Relaxed surfaces of Ta3NO6 (Cc)

Miller indices refer to the conventional cell with roughly a = 18.9 Å, b = 4.9 Å, c = 5.6 Å, beta = 107.2°. A slab's termination, or an adsorbate's site, needn't be the most stable one. Unless it was free, the lattice is the bulk crystal's, which may come from another functional.

A (111) slab (8 N, 48 O and 24 Ta atoms), relaxed in r2SCAN+rVV10 with the first 32 atoms held:
80
Lattice="7.4175 0 0 0.5823 9.4928 0 0 0 28.5539" pbc="T T F"
O 6.074 7.275 11.824
Ta 2.909 1.521 12.712
O 3.664 6.213 12.668
Ta 6.522 1.564 12.819
N 4.803 2.335 12.76
O 6.106 4.884 12.816
Ta 0.592 4.41 12.941
Ta 4.343 4.391 12.895
O 4.278 9.141 12.888
O 2.37 3.467 12.975
O 0.995 7.894 13.341
O 1.182 0.869 13.397
N 7.204 2.927 14.209
O 6.125 0.226 14.305
O 1.016 5.508 14.345
O 3.546 1.477 14.886
O 4.338 4.254 14.903
Ta 1.236 9 14.926
O 5.309 7.146 14.954
Ta 4.921 9.01 14.952
O 3.023 8.654 15.203
O 0.613 7.592 16.047
Ta 7.276 2.9 16.092
N 1.752 3.715 16.139
Ta 3.471 2.943 16.198
O 3.054 6.263 16.195
O 0.644 1.027 16.267
Ta 1.291 5.77 16.274
Ta 4.959 5.789 16.32
O 6.736 4.846 16.354
O 5.362 9.273 16.72
O 5.548 2.248 16.777
O 5.13 6.456 7.357
O 1.379 6.283 7.554
N 6.671 8.624 7.57
Ta 7.034 6.747 8.014
Ta 3.437 6.383 8.139
O 3.613 4.419 8.175
O 2.946 8.265 8.186
O 3.128 1.512 8.273
O 6.755 4.762 8.88
N 0.386 1.081 9.1
Ta 6.026 0.072 9.168
Ta 2.172 0.303 9.314
O 5.457 2.103 9.321
Ta 3.583 3.046 9.451
O 1.657 3.497 9.49
Ta 7.286 3.092 9.581
O 7.352 7.626 9.678
O 3.906 6.477 9.921
O 4.882 8.966 10.049
N 2.764 1.541 10.874
O 2.322 8.366 10.924
O 4.14 4.057 10.981
O 6.649 0.141 11.483
O 7.33 2.941 11.518
Ta 4.3 7.64 11.46
O 0.949 5.746 11.599
Ta 0.601 7.642 11.569
O 3.034 1.598 17.72
N 4.182 4.402 17.702
O 5.783 6.851 17.7
O 0.343 2.987 18.115
O 1.118 5.553 18.225
Ta 5.046 0.913 18.29
O 6.855 0.65 18.643
Ta 1.304 1.134 18.602
O 2.401 8.877 19.208
Ta 0.673 4.197 19.488
Ta 4.363 4.276 19.536
Ta 5.983 7.06 19.507
O 5.361 8.87 19.481
O 4.676 2.414 19.58
N 6.268 4.868 19.885
O 4.203 6.451 19.964
O 1.423 2.277 20.068
Ta 2.297 7.187 20.215
O 7.75 7.177 20.203
O 2.393 4.841 20.285
O 2.525 7.685 21.827

A (31-1) slab (8 N, 48 O and 24 Ta atoms), relaxed in r2SCAN+rVV10 with the first 32 atoms held:
80
Lattice="7.4175 0 0 -0.7329 9.5411 0 0 0 28.4416" pbc="T T F"
O 2.322 8.962 11.764
O 0.613 0.464 12.601
O 1.764 4.296 12.693
Ta 3.492 5.241 12.671
O 3.023 1.811 12.758
Ta 4.921 2.24 12.833
Ta 1.236 2.252 12.807
Ta -0.314 5.197 12.777
O 0.554 7.039 12.791
O 6.707 3.199 12.878
N 5.386 5.783 13.282
O 4.65 8.319 13.286
O 4.129 3.67 14.175
O 2.952 6.429 14.235
O 5.362 1.174 14.267
N 0.369 5.174 14.723
O 1.227 2.374 14.831
Ta 4.925 7.138 14.833
Ta 1.174 7.119 14.879
O 1.525 9.044 14.876
O 6.688 7.542 15.127
Ta 0.44 3.821 16.033
O 4.247 8.585 15.963
O -0.028 0.391 16.12
O 6.131 2.876 16.055
Ta 4.053 3.776 16.139
Ta 1.87 0.82 16.195
Ta 5.603 0.831 16.169
O 3.656 1.779 16.241
O 4.92 5.619 16.153
N 2.334 4.362 16.644
O 1.599 6.899 16.648
O 2.169 0.206 7.291
O 5.715 0.476 7.477
O 2.972 7.601 7.682
N 6.553 7.916 7.938
Ta 4.007 0.046 8.031
Ta 0.422 0.214 8.047
O 0.579 2.271 8.09
O 0.018 5.148 8.255
O 3.705 1.922 8.853
O 4.753 5.537 9.082
O 2.404 4.608 9.24
Ta 6.609 6.56 9.189
Ta 2.78 6.619 9.32
Ta 0.492 3.6 9.355
O 6.001 3.176 9.452
Ta 4.23 3.62 9.537
O 3.634 8.699 9.639
O 0.876 0.172 9.837
N 1.071 7.18 9.934
O 1.081 2.635 10.907
O -0.291 5.055 10.874
O 5.991 7.792 10.855
N 3.456 6.55 11.299
O 4.224 3.734 11.449
Ta 0.573 8.548 11.397
O 5.331 0.938 11.539
Ta 4.288 8.527 11.513
O 1.894 9.354 17.638
O 1.107 2.131 17.654
O -0.117 5.02 17.661
N 4.779 3.648 17.982
O 5.363 1.041 18.099
Ta 1.887 5.639 18.177
Ta 5.564 5.46 18.613
O 3.678 5.966 18.581
O 6.02 7.327 19.144
Ta 5.036 2.468 19.392
O 1.587 7.216 19.411
Ta 2.171 8.959 19.42
Ta 1.21 2.283 19.503
O 1.544 4.137 19.489
O 3.192 1.794 19.832
O 1.258 0.151 20.009
N 6.824 1.81 20.08
O 5.657 4.393 20.118
Ta 5.895 9.031 20.138
O 3.912 9.033 20.151
O 6.101 8.577 21.767
